Relaxed structures: Sc3SiN

The outermost plane of Sc on both faces of a (100) film of Sc3SiN was replaced by Ga, In or Lu. The film has 15 atoms in its cell. They relaxed, at the in-plane lattice that an earlier step gave it.

A (100) film of Sc3SiN, about 9 Å thick (on the ordered crystal's own axes), relaxed in PBEsol:
15
Lattice="6.0499 0 0 0 4.3366 0 0 0 21.6639" pbc="T T F"
Sc 4.373 2.168 6.67
N 0.008 2.168 7.784
Sc 0.168 0 7.914
Si 3.292 0 7.953
Sc 1.869 2.168 8.965
Sc 4.822 2.168 9.62
Si 0 0 10.832
Sc 3.025 0 10.832
N 3.025 2.168 10.832
Sc 1.228 2.168 12.044
Sc 4.181 2.168 12.699
Si 2.758 0 13.711
Sc 5.882 0 13.75
N 6.042 2.168 13.88
Sc 1.677 2.168 14.994

A (100) film of Sc3SiN, about 9 Å thick (on the ordered crystal's own axes), relaxed in r2SCAN:
15
Lattice="6.0499 0 0 0 4.3366 0 0 0 21.6639" pbc="T T F"
Sc 4.35 2.168 6.593
Sc 0.184 0 7.777
N 6.04 2.168 7.758
Si 3.249 0 7.907
Sc 1.854 2.168 8.958
Sc 4.809 2.168 9.574
Si 0 0 10.832
Sc 3.025 0 10.832
N 3.025 2.168 10.832
Sc 1.241 2.168 12.09
Sc 4.195 2.168 12.706
Si 2.801 0 13.757
Sc 5.865 0 13.887
N 0.01 2.168 13.906
Sc 1.699 2.168 15.071

A (100) film of Sc3SiN, about 9 Å thick (on the ordered crystal's own axes), with Ga for the outermost Sc, relaxed in PBEsol:
15
Lattice="6.0499 0 0 0 4.3366 0 0 0 21.3229" pbc="T T F"
Ga 4.189 2.168 6.411
Sc 0.001 0 7.414
N 0.02 2.168 7.731
Si 3.214 0 7.796
Sc 1.802 2.168 8.801
Sc 4.776 2.168 9.372
Si 0 0 10.661
Sc 3.025 0 10.661
N 3.025 2.168 10.661
Sc 1.274 2.168 11.951
Sc 4.248 2.168 12.521
Si 2.836 0 13.526
N 6.029 2.168 13.592
Sc 6.049 0 13.909
Ga 1.861 2.168 14.912

A (100) film of Sc3SiN, about 9 Å thick (on the ordered crystal's own axes), with Ga for the outermost Sc, relaxed in r2SCAN:
15
Lattice="6.0499 0 0 0 4.3366 0 0 0 21.3229" pbc="T T F"
Ga 4.179 2.168 6.354
Sc 0.001 0 7.329
Si 3.19 0 7.745
N 0.017 2.168 7.697
Sc 1.793 2.168 8.778
Sc 4.774 2.168 9.345
Si 0 0 10.661
Sc 3.025 0 10.661
N 3.025 2.168 10.661
Sc 1.276 2.168 11.978
Sc 4.257 2.168 12.545
Si 2.859 0 13.578
N 6.033 2.168 13.626
Sc 6.049 0 13.994
Ga 1.87 2.168 14.969

A (100) film of Sc3SiN, about 9 Å thick (on the ordered crystal's own axes), with In for the outermost Sc, relaxed in PBEsol:
15
Lattice="6.0499 0 0 0 4.3366 0 0 0 21.3229" pbc="T T F"
In 4.025 2.168 6.122
Sc 0.034 0 7.451
N 0.036 2.168 7.728
Si 3.158 0 7.819
Sc 1.777 2.168 8.84
Sc 4.744 2.168 9.312
Si 0 0 10.661
Sc 3.025 0 10.661
N 3.025 2.168 10.661
Sc 1.306 2.168 12.011
Sc 4.273 2.168 12.483
Si 2.892 0 13.504
N 6.014 2.168 13.595
Sc 6.016 0 13.872
In 2.025 2.168 15.201

A (100) film of Sc3SiN, about 9 Å thick (on the ordered crystal's own axes), with In for the outermost Sc, relaxed in r2SCAN:
15
Lattice="6.0499 0 0 0 4.3366 0 0 0 21.3229" pbc="T T F"
In 4.001 2.168 6.044
Sc 0.037 0 7.382
N 0.034 2.168 7.696
Si 3.14 0 7.774
Sc 1.77 2.168 8.821
Sc 4.743 2.168 9.284
Si 0 0 10.661
Sc 3.025 0 10.661
N 3.025 2.168 10.661
Sc 1.307 2.168 12.038
Sc 4.28 2.168 12.502
Si 2.91 0 13.549
N 6.016 2.168 13.627
Sc 6.012 0 13.941
In 2.049 2.168 15.279

A (100) film of Sc3SiN, about 9 Å thick (on the ordered crystal's own axes), with Lu for the outermost Sc, relaxed in PBEsol:
15
Lattice="6.0499 0 0 0 4.3366 0 0 0 21.3229" pbc="T T F"
Lu 4.346 2.168 6.327
N 6.047 2.168 7.609
Sc 0.182 0 7.681
Si 3.253 0 7.793
Sc 1.84 2.168 8.824
Sc 4.797 2.168 9.407
Si 0 0 10.661
Sc 3.025 0 10.661
N 3.025 2.168 10.661
Sc 1.253 2.168 11.916
Sc 4.21 2.168 12.499
Si 2.797 0 13.53
Sc 5.868 0 13.642
N 0.003 2.168 13.714
Lu 1.703 2.168 14.996

A (100) film of Sc3SiN, about 9 Å thick (on the ordered crystal's own axes), with Lu for the outermost Sc, relaxed in r2SCAN:
15
Lattice="6.0499 0 0 0 4.3366 0 0 0 21.3229" pbc="T T F"
Lu 4.328 2.168 6.256
Sc 0.205 0 7.543
N 6.035 2.168 7.58
Si 3.216 0 7.753
Sc 1.824 2.168 8.817
Sc 4.786 2.168 9.363
Si 0 0 10.661
Sc 3.025 0 10.661
N 3.025 2.168 10.661
Sc 1.264 2.168 11.959
Sc 4.226 2.168 12.506
Si 2.833 0 13.57
N 0.015 2.168 13.743
Sc 5.845 0 13.78
Lu 1.722 2.168 15.067
